Relaxed structures from a DFT study of interstitial W at the 30° Shockley partial in Si (Fd-3m)

They can include metastable forms and reference structures, such as a clean host or a free molecule. Learned potentials proposed many of the starting structures, and made any amorphous part.

The defect in the dipole's cell (Si576W, charge +1, net moment 1 μB), relaxed in r2SCAN:
577
Lattice="20.5541 -18.8822 0.9265 19.5229 18.8822 -0.7957 0 0 15.3992" pbc="T T T"
Si 11.995 9.031 -0.317
Si 27.567 9.827 -0.262
Si 25.375 6.679 -0.167
Si 25.361 9.027 -0.18
Si 14.236 9.809 -0.204
Si 14.265 12.175 -0.187
Si 16.55 3.534 -0.081
Si 23.219 3.54 -0.058
Si 16.5 5.89 -0.149
Si 23.166 5.891 -0.117
Si 18.725 6.67 -0.12
Si 18.709 9.027 -0.138
Si 20.931 9.81 -0.133
Si 20.943 12.166 -0.108
Si 16.506 12.953 -0.121
Si 23.162 12.953 -0.133
Si 16.567 15.313 -0.053
Si 23.198 15.309 -0.07
Si 21.013 2.745 -0.039
Si 18.808 16.108 -0.025
Si 12.382 -0.409 0.141
Si 18.912 -0.396 0.086
Si 14.553 0.391 0.07
Si 21.115 0.392 0.069
Si 27.6 0.448 0.104
Si 12.425 -2.776 0.266
Si 25.763 -2.776 0.268
Si 28.093 -6.657 0.408
Si 10.291 -6.033 0.435
Si 10.287 -3.724 0.435
Si 30.338 -3.455 0.441
Si 30.33 -5.843 0.51
Si 8.051 -6.723 0.556
Si 5.882 -2.77 0.669
Si 32.603 -2.732 0.804
Si 5.957 -0.389 0.844
Si 3.793 0.413 0.932
Si 39.559 -0.407 1.054
Si 37.368 0.4 1.095
Si 32.805 -0.381 1.184
Si 4.068 2.767 1.158
Si 6.336 3.533 1.241
Si 6.38 5.897 1.319
Si 33.133 3.629 1.402
Si 33.145 5.965 1.478
Si 8.629 6.65 1.519
Si 28.684 6.721 1.633
Si 28.688 9.063 1.636
Si 10.879 9.839 1.581
Si 9.19 -0.622 1.715
Si 10.951 2.696 1.681
Si 30.922 2.94 1.7
Si 13.138 5.881 1.682
Si 15.361 9.03 1.735
Si 13.175 3.518 1.764
Si 19.84 5.884 1.816
Si 26.482 5.918 1.761
Si 15.369 6.668 1.76
Si 22.056 6.67 1.809
Si 22.038 9.022 1.79
Si 17.592 9.81 1.783
Si 24.253 9.806 1.755
Si 17.612 12.17 1.807
Si 24.256 12.154 1.775
Si 19.841 12.955 1.825
Si 17.677 2.746 1.867
Si 24.311 2.755 1.884
Si 19.893 3.53 1.877
Si 26.493 3.572 1.864
Si 19.894 15.312 1.893
Si 22.119 16.109 1.878
Si 15.596 -0.398 2.044
Si 22.243 -0.402 1.998
Si 28.794 -0.392 1.995
Si 11.249 0.37 2.038
Si 17.801 0.393 2.009
Si 24.436 0.403 1.99
Si 17.973 -16.114 2.087
Si 20.198 -15.316 2.072
Si 20.244 -12.958 2.147
Si 20.177 -3.535 2.118
Si 15.728 -2.752 2.13
Si 22.394 -2.753 2.129
Si 22.475 -12.174 2.165
Si 15.834 -12.148 2.199
Si 15.827 -9.8 2.228
Si 22.491 -9.814 2.197
Si 18.044 -9.021 2.191
Si 24.724 -9.036 2.246
Si 18.018 -6.669 2.18
Si 24.714 -6.672 2.227
Si 13.574 -5.904 2.243
Si 20.236 -5.888 2.173
Si 13.53 -3.551 2.193
Si 26.919 -3.519 2.238
Si 30.899 0.623 2.228
Si 11.39 -9.062 2.349
Si 26.949 -5.887 2.308
Si 9.174 -2.882 2.327
Si 29.158 -2.714 2.309
Si 29.204 -9.85 2.404
Si 11.378 -6.724 2.371
Si 31.455 -6.662 2.467
Si 6.945 -5.953 2.5
Si 6.965 -3.615 2.544
Si 33.703 -5.906 2.651
Si 33.751 -3.54 2.72
Si 7.26 0.368 2.694
Si 36.015 -2.772 2.801
Si 2.726 -0.404 2.85
Si 0.537 0.403 2.894
Si 36.268 -0.411 2.998
Si 34.098 0.412 3.066
Si 7.48 2.708 3.149
Si 34.194 2.786 3.292
Si 32.032 6.723 3.424
Si 9.75 3.435 3.537
Si 9.755 5.827 3.478
Si 11.996 9.03 3.535
Si 29.771 3.726 3.585
Si 29.792 6.034 3.557
Si 11.99 6.65 3.58
Si 14.234 9.814 3.646
Si 27.581 9.816 3.591
Si 14.318 2.738 3.731
Si 27.638 2.778 3.75
Si 16.495 5.885 3.702
Si 23.174 5.89 3.735
Si 18.721 6.668 3.733
Si 25.38 6.693 3.694
Si 18.708 9.025 3.711
Si 25.364 9.039 3.674
Si 20.932 9.811 3.718
Si 14.258 12.183 3.664
Si 20.949 12.168 3.74
Si 16.5 12.956 3.731
Si 23.171 12.955 3.716
Si 21.009 2.746 3.818
Si 16.544 3.527 3.773
Si 23.21 3.537 3.806
Si 16.555 15.316 3.802
Si 23.22 15.312 3.775
Si 18.794 16.109 3.828
Si 18.946 -0.395 3.929
Si 25.526 -0.398 3.935
Si 21.144 0.393 3.92
Si 27.696 0.417 3.887
Si 21.282 -16.112 3.989
Si 16.887 -15.307 4.032
Si 23.523 -15.318 4.017
Si 19.057 -2.749 4.033
Si 12.229 -0.426 4.048
Si 14.441 0.388 3.953
Si 16.923 -12.951 4.106
Si 23.579 -12.959 4.093
Si 19.143 -12.167 4.081
Si 19.149 -9.811 4.113
Si 21.374 -9.03 4.119
Si 21.354 -6.673 4.106
Si 16.906 -5.89 4.107
Si 23.58 -5.896 4.137
Si 16.849 -3.538 4.055
Si 23.528 -3.539 4.074
Si 12.419 -2.773 4.124
Si 25.75 -2.745 4.12
Si 25.821 -12.185 4.161
Si 12.512 -9.828 4.245
Si 25.847 -9.817 4.185
Si 14.718 -9.025 4.163
Si 14.696 -6.676 4.156
Si 28.087 -9.04 4.302
Si 28.097 -6.661 4.259
Si 10.248 -5.912 4.293
Si 10.229 -3.551 4.3
Si 30.355 -3.462 4.3
Si 8.049 -6.72 4.408
Si 30.336 -5.849 4.357
Si 5.924 -2.791 4.512
Si 32.636 -2.741 4.641
Si 6.139 -0.429 4.632
Si 3.933 0.394 4.735
Si 30.919 0.624 4.747
Si 39.494 -0.404 4.929
Si 32.98 -0.404 4.961
Si 37.3 0.403 4.981
Si 4.087 2.758 4.998
Si 6.349 3.523 5.075
Si 33.134 3.623 5.249
Si 6.388 5.891 5.16
Si 33.143 5.959 5.324
Si 30.935 2.877 5.403
Si 8.633 6.648 5.365
Si 10.878 9.841 5.433
Si 10.924 2.682 5.546
Si 13.128 5.871 5.536
Si 28.693 6.731 5.517
Si 28.69 9.066 5.51
Si 13.159 3.503 5.619
Si 26.496 5.908 5.607
Si 15.362 6.662 5.61
Si 15.358 9.025 5.582
Si 22.037 9.022 5.641
Si 17.591 9.807 5.631
Si 24.251 9.807 5.61
Si 24.252 12.153 5.632
Si 28.983 -0.359 5.732
Si 17.679 2.747 5.718
Si 24.337 2.749 5.729
Si 19.892 3.532 5.731
Si 26.532 3.557 5.671
Si 19.843 5.885 5.665
Si 22.058 6.669 5.659
Si 17.615 12.167 5.652
Si 19.844 12.955 5.671
Si 19.9 15.313 5.733
Si 22.127 16.111 5.717
Si 17.827 0.395 5.836
Si 17.955 -16.112 5.942
Si 20.185 -15.315 5.926
Si 15.632 -0.399 5.853
Si 22.244 -0.401 5.867
Si 24.437 0.396 5.851
Si 20.239 -12.957 5.999
Si 22.469 -12.17 6.018
Si 15.831 -12.15 6.046
Si 22.49 -9.811 6.048
Si 18.043 -9.022 6.043
Si 18.017 -6.669 6.035
Si 20.234 -5.889 6.025
Si 13.536 -3.553 6.042
Si 20.178 -3.535 5.97
Si 15.734 -2.752 5.973
Si 22.394 -2.752 5.98
Si 11.091 0.35 5.988
Si 15.827 -9.802 6.079
Si 24.724 -9.031 6.097
Si 24.719 -6.668 6.076
Si 13.58 -5.906 6.086
Si 26.923 -3.51 6.077
Si 29.162 -2.694 6.146
Si 11.391 -9.064 6.176
Si 11.383 -6.727 6.173
Si 26.954 -5.878 6.153
Si 29.205 -9.851 6.254
Si 31.451 -6.659 6.322
Si 9.148 -2.873 6.306
Si 6.941 -5.961 6.359
Si 6.948 -3.622 6.425
Si 33.698 -5.903 6.509
Si 33.745 -3.537 6.583
Si 2.783 -0.401 6.642
Si 7.095 0.397 6.647
Si 36.005 -2.767 6.661
Si 0.59 0.403 6.697
Si 36.176 -0.403 6.89
Si 9.144 -0.62 6.96
Si 33.977 0.426 6.965
Si 7.451 2.727 7.02
Si 34.166 2.785 7.153
Si 9.747 5.833 7.333
Si 32.033 6.721 7.273
Si 9.734 3.445 7.393
Si 29.845 3.563 7.41
Si 29.832 5.917 7.393
Si 11.986 6.652 7.432
Si 11.995 9.031 7.384
Si 27.573 9.818 7.447
Si 25.383 6.677 7.538
Si 25.364 9.025 7.522
Si 14.236 9.809 7.494
Si 14.266 12.174 7.509
Si 14.33 2.738 7.579
Si 27.659 2.771 7.581
Si 16.548 3.535 7.622
Si 23.226 3.534 7.648
Si 16.499 5.891 7.551
Si 23.173 5.886 7.585
Si 18.724 6.672 7.582
Si 18.708 9.028 7.562
Si 20.93 9.812 7.568
Si 20.942 12.168 7.592
Si 16.507 12.953 7.576
Si 23.16 12.956 7.568
Si 16.57 15.311 7.644
Si 23.197 15.311 7.63
Si 25.631 -0.393 7.746
Si 27.838 0.425 7.668
Si 21.019 2.743 7.666
Si 18.81 16.109 7.672
Si 21.29 -16.112 7.831
Si 12.379 -0.409 7.842
Si 18.921 -0.396 7.791
Si 14.55 0.391 7.771
Si 21.128 0.39 7.778
Si 16.867 -15.313 7.889
Si 23.531 -15.32 7.857
Si 23.584 -12.961 7.937
Si 19.136 -12.17 7.933
Si 16.844 -3.534 7.907
Si 23.537 -3.533 7.921
Si 19.053 -2.748 7.884
Si 16.914 -12.955 7.958
Si 25.827 -12.19 8.005
Si 19.15 -9.813 7.963
Si 25.848 -9.821 8.032
Si 14.712 -9.029 8.014
Si 21.374 -9.029 7.97
Si 14.687 -6.68 8.009
Si 21.359 -6.672 7.955
Si 16.898 -5.888 7.959
Si 23.585 -5.891 7.985
Si 12.425 -2.777 7.967
Si 25.762 -2.743 7.963
Si 12.498 -9.815 8.095
Si 28.093 -6.657 8.108
Si 10.292 -6.034 8.136
Si 10.287 -3.725 8.136
Si 28.087 -9.038 8.151
Si 30.328 -5.833 8.208
Si 30.338 -3.441 8.153
Si 8.054 -6.73 8.26
Si 5.881 -2.77 8.368
Si 32.616 -2.73 8.504
Si 5.953 -0.389 8.543
Si 3.788 0.413 8.63
Si 39.569 -0.406 8.742
Si 37.383 0.401 8.779
Si 32.875 -0.388 8.887
Si 4.067 2.767 8.857
Si 6.335 3.533 8.94
Si 6.379 5.898 9.018
Si 33.122 3.609 9.128
Si 33.141 5.947 9.175
Si 8.628 6.652 9.219
Si 28.71 6.698 9.332
Si 28.697 9.043 9.344
Si 10.878 9.845 9.281
Si 9.187 -0.622 9.415
Si 10.95 2.697 9.381
Si 30.916 2.884 9.372
Si 13.137 5.882 9.382
Si 26.507 5.901 9.45
Si 15.359 9.032 9.434
Si 13.173 3.519 9.465
Si 26.551 3.55 9.51
Si 19.842 5.885 9.515
Si 15.367 6.67 9.46
Si 22.058 6.671 9.506
Si 22.038 9.023 9.489
Si 17.591 9.812 9.483
Si 24.253 9.807 9.453
Si 17.611 12.171 9.506
Si 24.256 12.155 9.474
Si 19.84 12.957 9.525
Si 17.68 2.746 9.568
Si 24.356 2.747 9.572
Si 19.897 3.53 9.577
Si 19.893 15.314 9.592
Si 22.117 16.111 9.579
Si 15.596 -0.399 9.743
Si 22.29 -0.397 9.695
Si 28.842 -0.366 9.67
Si 11.246 0.37 9.738
Si 17.8 0.394 9.707
Si 24.502 0.395 9.667
Si 17.965 -16.114 9.786
Si 20.191 -15.315 9.771
Si 20.243 -12.959 9.846
Si 20.184 -3.532 9.817
Si 15.728 -2.752 9.83
Si 22.402 -2.75 9.826
Si 30.942 0.597 9.797
Si 15.828 -12.154 9.9
Si 22.473 -12.175 9.865
Si 15.827 -9.805 9.928
Si 22.49 -9.815 9.897
Si 18.043 -9.022 9.891
Si 24.723 -9.036 9.946
Si 18.02 -6.67 9.88
Si 24.714 -6.673 9.926
Si 13.574 -5.905 9.943
Si 20.238 -5.886 9.872
Si 13.53 -3.551 9.893
Si 26.913 -3.52 9.928
Si 26.946 -5.884 10.006
Si 9.172 -2.881 10.027
Si 29.137 -2.695 10.011
Si 29.204 -9.847 10.105
Si 11.392 -9.065 10.05
Si 11.379 -6.726 10.072
Si 31.455 -6.653 10.166
Si 6.945 -5.953 10.199
Si 6.964 -3.614 10.244
Si 33.708 -5.911 10.349
Si 33.761 -3.551 10.414
Si 7.256 0.368 10.393
Si 36.026 -2.774 10.5
Si 2.722 -0.402 10.55
Si 0.532 0.403 10.595
Si 36.328 -0.42 10.694
Si 34.171 0.379 10.746
Si 7.479 2.709 10.849
Si 34.194 2.753 11.004
Si 32.033 6.711 11.122
Si 9.748 3.436 11.237
Si 9.754 5.827 11.178
Si 11.995 9.032 11.233
Si 29.811 3.658 11.327
Si 29.808 5.979 11.265
Si 11.989 6.651 11.279
Si 14.234 9.814 11.347
Si 27.582 9.816 11.284
Si 14.318 2.738 11.43
Si 27.656 2.766 11.435
Si 16.495 5.886 11.401
Si 23.18 5.891 11.428
Si 18.72 6.669 11.43
Si 25.389 6.686 11.375
Si 18.708 9.026 11.41
Si 25.368 9.034 11.367
Si 20.931 9.812 11.416
Si 14.258 12.182 11.366
Si 20.948 12.169 11.439
Si 16.5 12.955 11.433
Si 23.17 12.955 11.415
Si 21.027 2.746 11.511
Si 16.543 3.529 11.471
Si 23.235 3.538 11.488
Si 16.557 15.314 11.503
Si 23.219 15.313 11.475
Si 18.795 16.109 11.53
Si 18.951 -0.395 11.622
Si 25.579 -0.39 11.637
Si 21.153 0.393 11.6
Si 27.766 0.416 11.622
Si 21.281 -16.112 11.686
Si 16.879 -15.314 11.738
Si 23.522 -15.317 11.716
Si 19.059 -2.748 11.73
Si 12.227 -0.426 11.747
Si 14.44 0.389 11.651
Si 16.922 -12.959 11.804
Si 23.58 -12.958 11.792
Si 19.141 -12.17 11.781
Si 19.149 -9.813 11.812
Si 21.374 -9.029 11.818
Si 21.356 -6.672 11.806
Si 16.906 -5.891 11.806
Si 23.583 -5.892 11.836
Si 16.851 -3.538 11.754
Si 23.535 -3.536 11.772
Si 12.418 -2.772 11.823
Si 25.756 -2.739 11.817
Si 25.822 -12.183 11.86
Si 12.513 -9.838 11.944
Si 25.848 -9.815 11.884
Si 14.717 -9.03 11.863
Si 14.696 -6.68 11.856
Si 28.088 -9.034 12.002
Si 28.1 -6.652 11.956
Si 10.248 -5.911 11.991
Si 10.228 -3.551 11.998
Si 30.349 -3.435 12.001
Si 8.049 -6.72 12.107
Si 30.337 -5.829 12.055
Si 5.922 -2.789 12.211
Si 31.039 0.496 12.188
Si 32.652 -2.751 12.334
Si 6.135 -0.427 12.332
Si 3.928 0.395 12.437
Si 33.081 -0.433 12.644
Si 39.501 -0.405 12.641
Si 37.31 0.399 12.692
Si 4.086 2.759 12.697
Si 6.349 3.523 12.774
Si 6.388 5.891 12.859
Si 33.103 3.573 12.968
Si 33.135 5.92 13.014
Si 30.939 2.662 13.139
Si 8.633 6.649 13.064
Si 10.878 9.843 13.131
Si 10.923 2.683 13.245
Si 13.128 5.871 13.235
Si 28.685 6.734 13.187
Si 28.691 9.072 13.205
Si 13.159 3.503 13.318
Si 26.548 3.565 13.343
Si 26.491 5.913 13.301
Si 15.362 6.662 13.31
Si 15.358 9.025 13.283
Si 22.037 9.021 13.337
Si 17.591 9.807 13.331
Si 24.252 9.803 13.302
Si 24.252 12.151 13.329
Si 29.213 -0.305 13.406
Si 17.683 2.747 13.413
Si 24.347 2.765 13.427
Si 19.897 3.532 13.421
Si 19.844 5.885 13.361
Si 22.059 6.67 13.351
Si 17.615 12.166 13.353
Si 19.844 12.955 13.372
Si 19.9 15.312 13.435
Si 22.127 16.111 13.419
Si 15.632 -0.398 13.548
Si 17.828 0.395 13.528
Si 24.419 0.411 13.508
Si 17.964 -16.115 13.64
Si 20.191 -15.314 13.626
Si 22.231 -0.401 13.555
Si 20.242 -12.957 13.698
Si 15.823 -12.17 13.744
Si 22.472 -12.168 13.718
Si 22.493 -9.808 13.747
Si 18.038 -9.029 13.742
Si 18.014 -6.675 13.733
Si 20.233 -5.891 13.724
Si 13.537 -3.553 13.741
Si 20.176 -3.536 13.669
Si 15.734 -2.752 13.671
Si 22.394 -2.753 13.675
Si 11.092 0.351 13.687
Si 15.821 -9.816 13.777
Si 24.728 -9.026 13.797
Si 24.725 -6.66 13.775
Si 13.58 -5.905 13.784
Si 26.938 -3.49 13.771
Si 11.392 -9.062 13.869
Si 11.382 -6.726 13.87
Si 26.962 -5.865 13.853
Si 29.173 -2.653 13.859
Si 29.205 -9.85 13.953
Si 31.45 -6.656 14.018
Si 9.147 -2.872 14.004
Si 6.939 -5.957 14.054
Si 6.947 -3.619 14.123
Si 33.697 -5.905 14.213
Si 33.745 -3.538 14.284
Si 2.783 -0.402 14.349
Si 7.095 0.397 14.347
Si 36.004 -2.768 14.362
Si 0.59 0.402 14.408
Si 36.172 -0.404 14.606
Si 9.145 -0.619 14.659
Si 33.968 0.428 14.674
Si 7.451 2.727 14.719
Si 34.186 2.782 14.852
Si 9.748 5.833 15.032
Si 32.062 6.73 14.961
Si 9.734 3.444 15.093
Si 29.76 3.659 15.119
Si 29.84 5.995 15.084
Si 11.986 6.651 15.13
Si 14.331 2.738 15.276
Si 27.577 2.844 15.334
Si 25.482 -0.438 15.446
W 29.779 1.248 15.375
Si 21.294 -16.113 15.531
Si 16.883 -15.313 15.588
Si 23.534 -15.32 15.557
Si 23.585 -12.96 15.636
Si 19.138 -12.17 15.632
Si 16.843 -3.535 15.606
Si 23.526 -3.539 15.622
Si 19.051 -2.749 15.582
Si 16.916 -12.957 15.657
Si 25.827 -12.19 15.705
Si 19.149 -9.813 15.662
Si 25.849 -9.82 15.731
Si 14.715 -9.028 15.712
Si 21.374 -9.03 15.669
Si 14.686 -6.678 15.707
Si 21.356 -6.674 15.654
Si 16.898 -5.888 15.657
Si 23.584 -5.896 15.684
Si 12.499 -9.805 15.791
Si 28.087 -9.039 15.85
